Relaxed point defects in Mn3Al2Ge3O12 (Ia-3d)

Each is one defect in a periodic cell, named by the atoms that it adds and removes. Nearby atoms may have rearranged, and its site needn't be the most stable one. Unless it was free, the lattice is the bulk crystal's, which may come from another functional.

One O vacancy (Al8Ge12Mn12O47), relaxed in r2SCAN+U:
79
Lattice="5.9497 5.9497 -5.9497 5.9497 5.9497 5.9497 5.9497 -5.9497 5.9497" pbc="T T T"
O 7.149 3.565 -3.332
Mn 7.444 5.943 -2.904
O 9.292 4.749 -2.401
O 5.59 5.352 -1.769
Mn 5.95 2.989 -1.48
O 8.326 2.655 -1.193
O 3.576 3.336 -1.244
O 7.741 6.286 -0.568
O 11.322 4.187 -0.361
Ge 9.035 7.577 -0.242
Mn 2.947 1.475 -0.089
Al 5.932 0.008 0.002
Ge 8.923 1.51 -0.008
Mn 8.928 4.552 0.021
Al 5.98 5.959 0.002
Al 11.892 5.964 0.002
O 11.283 10.089 0.306
O 5.333 1.779 0.356
O 6.497 4.174 0.391
O 1.762 -0.365 0.575
O 7.717 0.376 0.588
O 10.141 6.332 0.59
O 9.544 2.628 1.195
Ge 5.922 2.96 1.513
Mn 11.85 2.97 1.467
Ge 11.902 8.92 1.478
O 5.604 -0.566 1.781
O 11.559 0.576 1.768
O 12.293 5.342 1.769
O 9.283 -1.191 2.362
O 3.3 1.207 2.42
O 8.583 4.754 2.373
O 7.171 2.392 2.61
O 10.709 8.332 2.619
O 4.73 3.467 2.728
Mn 10.417 6.009 2.854
Al 8.926 8.919 2.925
Al 2.979 -2.974 2.98
Ge 4.466 0.017 2.981
Mn 7.436 0.009 2.985
Ge 10.42 0.004 2.97
Al 8.949 2.983 2.96
Ge 13.4 5.912 3.006
Ge 7.447 5.956 2.953
O 7.157 -2.377 3.32
O 13.112 2.4 3.319
O 10.712 3.568 3.318
O 9.287 1.208 3.557
O 14.535 4.677 3.602
O 8.572 7.159 3.56
O 5.6 0.631 4.175
O 6.313 5.353 4.161
O 12.248 6.528 4.176
Ge 5.953 -2.965 4.454
Mn 6.118 2.996 4.47
Ge 11.907 2.987 4.461
O 8.346 3.333 4.734
O 7.726 -0.337 5.324
O 10.119 5.599 5.373
O 16.061 6.296 5.359
O 6.533 -4.181 5.585
O 11.316 1.776 5.584
O 12.489 4.186 5.604
Ge 8.937 -1.469 5.893
Al 5.945 5.941 5.942
Mn 8.955 1.484 5.956
Ge 8.929 4.458 5.959
Mn 14.817 4.475 6.048
O 6.591 1.776 6.309
O 10.125 -0.353 6.542
O 8.341 -2.621 7.08
O 14.289 2.627 7.121
O 9.499 3.298 7.145
Mn 11.984 2.926 7.429
O 12.233 0.602 7.734
O 8.594 1.167 8.391
Al 8.874 -2.965 8.788
Mn 10.421 0.033 8.966
O 10.702 2.383 9.278
